Relaxed structures: Cs6Ca6SeI17

A second Se atom was put on I sites at different distances from the first, in Se-doped CsCaI3. All runs used one cell of 30 atoms, in which the atoms and the lattice relaxed.

Cs6Ca6SeI17 (Cm), spin-polarized, relaxed in HSE06:
{"group": "Cm", "cell": {"a": 16.125, "b": 14.004, "c": 12.041, "beta": 90.53}, "sites": [["Ca", "2a", 0.1659, 0.5, 0.0022], ["Ca", "2a", 0.167, 0.5, 0.5008], ["Ca", "4b", 0.1647, 0.1657, 0.9983], ["Ca", "4b", 0.166, 0.1615, 0.4987], ["Cs", "2a", 0.4118, 0, 0.2504], ["Cs", "2a", 0.4133, 0.5, 0.7564], ["Cs", "4b", 0.4137, 0.3349, 0.2562], ["Cs", "4b", 0.4225, 0.1663, 0.7505], ["I", "2a", 0.0354, 0, 0.0449], ["I", "2a", 0.1142, 0.5, 0.7511], ["I", "2a", 0.2214, 0.5, 0.2515], ["I", "2a", 0.2942, 0, 0.9546], ["I", "2a", 0.3009, 0, 0.5459], ["I", "4b", 0.0367, 0.3329, 0.0443], ["I", "4b", 0.0385, 0.3332, 0.4564], ["I", "4b", 0.1079, 0.1609, 0.7468], ["I", "4b", 0.2193, 0.1646, 0.2493], ["I", "4b", 0.2943, 0.3318, 0.9581], ["I", "4b", 0.2962, 0.3326, 0.5458], ["Se", "2a", 0.0567, 0, 0.4332]]}

Cs6Ca6SeI17 (Cm), spin-polarized, relaxed in PBEsol:
{"group": "Cm", "cell": {"a": 15.385, "b": 13.673, "c": 11.974, "beta": 90.25}, "sites": [["Ca", "2a", 0.1665, 0.5, 0.0026], ["Ca", "2a", 0.1676, 0.5, 0.5011], ["Ca", "4b", 0.164, 0.1656, 0.9984], ["Ca", "4b", 0.1648, 0.1608, 0.4999], ["Cs", "2a", 0.4119, 0.5, 0.7526], ["Cs", "2a", 0.414, 0, 0.2517], ["Cs", "4b", 0.4167, 0.3351, 0.2559], ["Cs", "4b", 0.4204, 0.166, 0.7511], ["I", "2a", 0.0289, 0, 0.0392], ["I", "2a", 0.1199, 0.5, 0.7518], ["I", "2a", 0.217, 0.5, 0.2516], ["I", "2a", 0.2995, 0, 0.9593], ["I", "2a", 0.3057, 0, 0.5432], ["I", "4b", 0.0313, 0.3335, 0.0417], ["I", "4b", 0.0335, 0.3335, 0.461], ["I", "4b", 0.1124, 0.1619, 0.7482], ["I", "4b", 0.2119, 0.1621, 0.2499], ["I", "4b", 0.2998, 0.3312, 0.9626], ["I", "4b", 0.3017, 0.332, 0.5412], ["Se", "2a", 0.056, 0, 0.4269]]}

Cs6Ca6SeI17 (Cm), spin-polarized, relaxed in r2SCAN:
{"group": "Cm", "cell": {"a": 15.847, "b": 13.925, "c": 12.1, "beta": 90.32}, "sites": [["Ca", "2a", 0.1662, 0.5, 0.002], ["Ca", "2a", 0.1672, 0.5, 0.5007], ["Ca", "4b", 0.1646, 0.1658, 0.9986], ["Ca", "4b", 0.1653, 0.1614, 0.4993], ["Cs", "2a", 0.4133, 0, 0.2509], ["Cs", "2a", 0.4134, 0.5, 0.7531], ["Cs", "4b", 0.4153, 0.3351, 0.2557], ["Cs", "4b", 0.4208, 0.1661, 0.7507], ["I", "2a", 0.0323, 0, 0.0419], ["I", "2a", 0.1179, 0.5, 0.7512], ["I", "2a", 0.2178, 0.5, 0.2512], ["I", "2a", 0.297, 0, 0.9571], ["I", "2a", 0.3029, 0, 0.5442], ["I", "4b", 0.034, 0.3331, 0.0428], ["I", "4b", 0.0359, 0.3333, 0.4587], ["I", "4b", 0.1118, 0.1621, 0.7477], ["I", "4b", 0.2148, 0.164, 0.2497], ["I", "4b", 0.2972, 0.3317, 0.9599], ["I", "4b", 0.299, 0.3325, 0.5432], ["Se", "2a", 0.0541, 0, 0.4353]]}

Cs3Ca3SeI8 (P1), close pair, relaxed in HSE06:
30
Lattice="7.0066 8.1405 0.1218 -6.9722 8.1107 -0.1361 0.2256 -0.0106 11.8886" pbc="T T T"
Ca -2.269 8.106 0.078
I 4.899 10.121 0.333
I -4.676 10.113 0.428
I 0.059 10.196 0.583
Cs 0.039 4.204 2.922
Cs 2.42 12.11 2.939
Cs -2.297 12.302 2.89
I 0.127 15.246 2.878
I 2.396 7.32 2.971
I -2.413 7.172 3.106
I -4.656 10.321 5.234
I 0.033 10.261 5.4
I 4.733 10.269 5.489
Ca 7.043 8.118 5.998
Ca 2.349 8.158 5.975
Ca -2.423 8.246 6.091
I -0.005 6.116 6.489
I 4.647 6.066 6.526
Se -4.795 6.738 7.187
Se -6.133 8.227 8.504
Cs -2.203 4.082 8.784
Cs 0.212 12.276 8.821
Cs 2.417 3.779 8.921
I 2.531 9.138 8.92
I -1.959 9.141 9.017
I 0.279 6.037 11.334
I -4.224 5.861 11.369
I 4.877 5.976 11.368
Ca 0.417 16.029 11.637
Ca 2.625 8.128 11.853

Cs3Ca3SeI8 (P1), close pair, relaxed in PBEsol:
30
Lattice="6.8567 7.8329 0.0947 -6.8175 7.7997 -0.1193 0.1855 -0.0174 11.7685" pbc="T T T"
Ca -2.231 7.793 0.073
I 4.779 9.806 0.316
I -4.577 9.797 0.403
I 0.043 9.885 0.526
I 0.117 14.706 2.826
Cs 0.023 4.021 2.885
I 2.33 7.094 2.929
Cs 2.367 11.621 2.907
Cs -2.263 11.81 2.856
I -2.365 6.939 3.06
I -4.57 9.965 5.207
I 0.019 9.934 5.366
I 4.626 9.935 5.446
Ca 2.297 7.849 5.901
Ca 6.885 7.795 5.913
Ca -2.36 7.924 6.016
I 0.002 5.814 6.372
I 4.543 5.763 6.423
Se -4.669 6.409 7.124
Se -6.017 7.887 8.448
Cs -2.172 3.95 8.703
Cs 2.34 3.648 8.815
I 2.458 8.748 8.818
Cs 0.182 11.805 8.756
I -1.927 8.728 8.923
I 0.233 5.737 11.231
I -4.187 5.566 11.282
I 4.715 5.683 11.261
Ca 0.36 15.417 11.511
Ca 2.521 7.821 11.724

Cs3Ca3SeI8 (P1), close pair, relaxed in r2SCAN:
30
Lattice="6.9718 8.036 0.103 -6.93 8.0003 -0.13 0.2026 -0.0195 11.9224" pbc="T T T"
Ca -2.258 8 0.07
I 4.867 10.024 0.326
I -4.647 10.017 0.411
I 0.058 10.105 0.554
Cs 0.027 4.126 2.924
Cs -2.293 12.118 2.889
I 0.116 15.088 2.868
I 2.38 7.264 2.97
Cs 2.412 11.946 2.952
I -2.393 7.122 3.103
I -4.638 10.201 5.26
I 0.03 10.156 5.423
I 4.704 10.162 5.508
Ca 2.339 8.045 5.98
Ca 6.999 8.003 5.995
Ca -2.406 8.131 6.1
I 4.624 5.942 6.522
I 0.001 5.997 6.48
Se -4.763 6.607 7.196
Se -6.123 8.077 8.534
Cs -2.193 4.024 8.814
Cs 2.384 3.752 8.932
I 2.514 8.958 8.937
Cs 0.211 12.097 8.86
I -1.962 8.971 9.037
I -4.231 5.743 11.415
I 0.252 5.917 11.374
I 4.821 5.859 11.396
Ca 0.393 15.812 11.654
Ca 2.587 8.015 11.883

Cs3Ca3SeI8 (P1), middle pair, relaxed in HSE06:
30
Lattice="7.0332 8.3436 0.18 -6.8982 8.2246 -0.1527 0.2909 0.0226 11.8139" pbc="T T T"
Ca 2.28 8.273 0.103
Ca -2.529 8.135 0.3
I -4.751 10.316 0.54
I 4.634 10.395 0.564
I -0.142 10.215 0.755
I 0.072 15.573 2.78
Cs 2.46 12.471 2.891
Cs -2.198 12.578 2.936
I 2.416 7.409 3.073
Cs -0.008 4.444 3.157
Se -2.521 7.178 3.412
Se -3.952 6.532 5.234
I -4.316 10.588 5.311
I 4.986 10.391 5.433
Ca -6.43 8.246 5.466
I 0.398 10.487 5.465
Ca -1.937 8.443 5.94
Ca 2.713 8.309 6.036
I 0.364 6.292 6.637
I 5.104 6.269 6.584
I 0.353 0.841 8.686
Cs -1.999 4.002 8.689
Cs 2.574 4.043 8.991
I -2.086 9.109 9.014
I 2.649 9.299 8.983
Cs 0.207 12.179 9.004
I -4.379 6.074 11.072
I 4.882 6.219 11.334
I 0.179 6.19 11.482
Ca 7.222 8.351 11.84

Cs3Ca3SeI8 (P1), middle pair, relaxed in PBEsol:
30
Lattice="6.8683 8.0323 0.1682 -6.7431 7.9226 -0.1123 0.2429 0.0426 11.6874" pbc="T T T"
Ca 2.235 7.962 0.098
Ca -2.478 7.807 0.362
I -4.627 10.008 0.55
I 4.541 10.081 0.523
I -0.138 9.883 0.732
I 0.056 15.037 2.79
Cs 2.386 11.97 2.859
Cs -2.161 12.09 2.94
I 2.351 7.185 3.038
Cs -0.012 4.261 3.092
Se -2.458 6.97 3.38
Se -3.875 6.25 5.189
I -4.262 10.266 5.331
I 4.839 10.074 5.396
I 0.363 10.189 5.443
Ca -6.321 7.945 5.468
Ca -1.922 8.169 5.926
Ca 2.618 8.012 5.968
I 0.32 6.015 6.526
I 4.951 5.98 6.497
I 0.297 0.805 8.596
Cs -2.002 3.919 8.6
Cs 2.483 3.935 8.901
I 2.57 8.929 8.883
Cs 0.167 11.747 8.933
I -2.088 8.728 8.966
I -4.337 5.796 11.015
I 0.141 5.919 11.347
I 4.74 5.943 11.251
Ca 7.024 8.066 11.706

Cs3Ca3SeI8 (P1), middle pair, relaxed in r2SCAN:
30
Lattice="6.9851 8.2133 0.1691 -6.8632 8.106 -0.1222 0.2529 0.0363 11.8575" pbc="T T T"
Ca 2.277 8.15 0.1
Ca -2.505 8.001 0.331
I 4.625 10.286 0.544
I -4.697 10.207 0.555
I -0.135 10.099 0.741
I 0.053 15.394 2.826
Cs 2.426 12.245 2.912
Cs -2.201 12.378 2.97
Cs -0.017 4.346 3.135
I 2.384 7.35 3.08
Se -2.534 7.098 3.445
Se -3.951 6.412 5.282
I -4.339 10.47 5.374
Ca -6.43 8.125 5.541
I 4.916 10.277 5.471
I 0.352 10.385 5.502
Ca -1.959 8.336 5.988
Ca 2.657 8.193 6.053
I 5.024 6.135 6.592
I 0.329 6.168 6.625
I 0.316 0.792 8.73
Cs -2.034 4.003 8.723
Cs 2.53 4.012 9.021
I 2.601 9.123 9.013
Cs 0.182 12.036 9.04
I -2.108 8.93 9.065
I -4.397 5.954 11.18
I 4.825 6.1 11.4
I 0.153 6.073 11.514
Ca 7.153 8.239 11.886

Cs3Ca3SeI8 (Cm), far pair, spin-polarized, relaxed in HSE06:
{"group": "Cm", "cell": {"a": 16.188, "b": 13.984, "c": 11.927, "beta": 90.68}, "sites": [["Ca", "2a", 0.1663, 0.5, 0.0109], ["Ca", "2a", 0.1671, 0.5, 0.4922], ["Ca", "4b", 0.1649, 0.1656, 0.9977], ["Ca", "4b", 0.1664, 0.1614, 0.4986], ["Cs", "2a", 0.4098, 0.5, 0.7575], ["Cs", "2a", 0.413, 0, 0.2498], ["Cs", "4b", 0.4114, 0.34, 0.2567], ["Cs", "4b", 0.4251, 0.1652, 0.7503], ["I", "2a", 0.0365, 0, 0.0467], ["I", "2a", 0.1173, 0.5, 0.7511], ["I", "2a", 0.294, 0, 0.9534], ["I", "2a", 0.3009, 0, 0.5466], ["I", "4b", 0.0373, 0.3315, 0.0471], ["I", "4b", 0.0391, 0.3317, 0.4529], ["I", "4b", 0.1058, 0.1593, 0.7462], ["I", "4b", 0.2219, 0.1675, 0.2492], ["I", "4b", 0.2941, 0.332, 0.9612], ["I", "4b", 0.2957, 0.3328, 0.5438], ["Se", "2a", 0.0574, 0, 0.4324], ["Se", "2a", 0.2142, 0.5, 0.2519]]}

Cs3Ca3SeI8 (Cm), far pair, spin-polarized, relaxed in PBEsol:
{"group": "Cm", "cell": {"a": 15.425, "b": 13.665, "c": 11.859, "beta": 90.36}, "sites": [["Ca", "2a", 0.1658, 0.5, 0.0119], ["Ca", "2a", 0.1666, 0.5, 0.4928], ["Ca", "4b", 0.1651, 0.165, 0.9979], ["Ca", "4b", 0.1662, 0.1602, 0.4996], ["Cs", "2a", 0.4092, 0.5, 0.7537], ["Cs", "2a", 0.4185, 0, 0.2513], ["Cs", "4b", 0.4116, 0.3415, 0.2561], ["Cs", "4b", 0.4231, 0.166, 0.751], ["I", "2a", 0.0306, 0, 0.0408], ["I", "2a", 0.1216, 0.5, 0.7522], ["I", "2a", 0.3006, 0, 0.9575], ["I", "2a", 0.3071, 0, 0.5441], ["I", "4b", 0.032, 0.3305, 0.045], ["I", "4b", 0.0341, 0.3306, 0.4571], ["I", "4b", 0.111, 0.16, 0.7475], ["I", "4b", 0.2165, 0.1635, 0.2495], ["I", "4b", 0.2993, 0.332, 0.9645], ["I", "4b", 0.3008, 0.3326, 0.5405], ["Se", "2a", 0.0571, 0, 0.4259], ["Se", "2a", 0.2035, 0.5, 0.2524]]}

Cs3Ca3SeI8 (Cm), far pair, spin-polarized, relaxed in r2SCAN:
{"group": "Cm", "cell": {"a": 15.922, "b": 13.902, "c": 11.976, "beta": 90.47}, "sites": [["Ca", "2a", 0.1661, 0.5, 0.0108], ["Ca", "2a", 0.1668, 0.5, 0.4921], ["Ca", "4b", 0.1652, 0.1657, 0.9981], ["Ca", "4b", 0.1661, 0.1613, 0.4991], ["Cs", "2a", 0.4108, 0.5, 0.7542], ["Cs", "2a", 0.4151, 0, 0.2504], ["Cs", "4b", 0.4119, 0.3408, 0.256], ["Cs", "4b", 0.4235, 0.1657, 0.7506], ["I", "2a", 0.0341, 0, 0.0439], ["I", "2a", 0.1198, 0.5, 0.7513], ["I", "2a", 0.297, 0, 0.9553], ["I", "2a", 0.3032, 0, 0.5453], ["I", "4b", 0.0348, 0.3312, 0.0461], ["I", "4b", 0.0364, 0.3314, 0.455], ["I", "4b", 0.1099, 0.1605, 0.747], ["I", "4b", 0.2185, 0.1667, 0.2495], ["I", "4b", 0.2968, 0.3322, 0.962], ["I", "4b", 0.2981, 0.3329, 0.542], ["Se", "2a", 0.0552, 0, 0.4346], ["Se", "2a", 0.2096, 0.5, 0.2515]]}

CsCaI3 (Cm), relaxed in HSE06:
{"group": "Cm", "cell": {"a": 16.149, "b": 14.061, "c": 12.042, "beta": 90.0}, "sites": [["Ca", "2a", 0.3334, 0, 0.5001], ["Ca", "2a", 0.3334, 0, 0], ["Ca", "4b", 0.3333, 0.3333, 0], ["Ca", "4b", 0.3333, 0.3333, 0.5], ["Cs", "2a", 0.0781, 0, 0.75], ["Cs", "2a", 0.0883, 0.5, 0.2499], ["Cs", "4b", 0.0782, 0.3333, 0.75], ["Cs", "4b", 0.0885, 0.1666, 0.2501], ["I", "2a", 0.2045, 0.5, 0.5445], ["I", "2a", 0.2045, 0.5, 0.9555], ["I", "2a", 0.2791, 0, 0.2501], ["I", "2a", 0.3878, 0, 0.75], ["I", "2a", 0.462, 0.5, 0.0448], ["I", "2a", 0.462, 0.5, 0.4552], ["I", "4b", 0.2046, 0.1667, 0.5447], ["I", "4b", 0.2046, 0.1666, 0.9553], ["I", "4b", 0.2789, 0.3333, 0.25], ["I", "4b", 0.3877, 0.3334, 0.75], ["I", "4b", 0.4621, 0.1667, 0.4554], ["I", "4b", 0.4622, 0.1668, 0.0445]]}

CsCaI3 (Cm), relaxed in PBEsol:
{"group": "Cm", "cell": {"a": 15.484, "b": 13.754, "c": 11.926, "beta": 90.0}, "sites": [["Ca", "2a", "1/3", 0, 0.9998], ["Ca", "2a", 0.3334, 0, 0.4999], ["Ca", "4b", 0.3333, 0.3333, 0.5], ["Ca", "4b", 0.3334, 0.3333, 0], ["Cs", "2a", 0.0799, 0, 0.75], ["Cs", "2a", 0.0867, 0.5, 0.25], ["Cs", "4b", 0.0801, 0.3333, 0.75], ["Cs", "4b", 0.0867, 0.1666, 0.2499], ["I", "2a", 0.1999, 0.5, 0.5418], ["I", "2a", 0.1999, 0.5, 0.958], ["I", "2a", 0.2825, 0, 0.2498], ["I", "2a", 0.3843, 0, 0.7499], ["I", "2a", 0.4668, 0.5, 0.4587], ["I", "2a", 0.4669, 0.5, 0.0415], ["I", "4b", 0.1998, 0.1667, 0.9582], ["I", "4b", 0.1998, 0.1666, 0.5419], ["I", "4b", 0.2824, 0.3334, 0.25], ["I", "4b", 0.3841, 0.3332, 0.75], ["I", "4b", 0.4667, 0.1667, 0.0419], ["I", "4b", 0.4668, 0.1668, 0.4583]]}

CsCaI3 (Cm), relaxed in r2SCAN:
{"group": "Cm", "cell": {"a": 15.91, "b": 13.984, "c": 12.081, "beta": 90.01}, "sites": [["Ca", "2a", 0.3334, 0, 0.5001], ["Ca", "2a", 0.3334, 0, 0.0001], ["Ca", "4b", 0.3333, 0.3334, 0], ["Ca", "4b", 0.3333, 0.3334, 0.5], ["Cs", "2a", 0.0796, 0, 0.7501], ["Cs", "2a", 0.0871, 0.5, 0.25], ["Cs", "4b", 0.0795, 0.3333, 0.75], ["Cs", "4b", 0.0872, 0.1667, 0.25], ["I", "2a", 0.2021, 0.5, 0.5429], ["I", "2a", 0.2021, 0.5, 0.9569], ["I", "2a", 0.2819, 0, 0.2501], ["I", "2a", 0.3849, 0, 0.7501], ["I", "2a", 0.4645, 0.5, 0.4569], ["I", "2a", 0.4645, 0.5, 0.0431], ["I", "4b", 0.2022, 0.1667, 0.543], ["I", "4b", 0.2022, 0.1666, 0.957], ["I", "4b", 0.2818, 0.3333, 0.25], ["I", "4b", 0.3848, 0.3334, 0.75], ["I", "4b", 0.4645, 0.1667, 0.4569], ["I", "4b", 0.4645, 0.1667, 0.043]]}
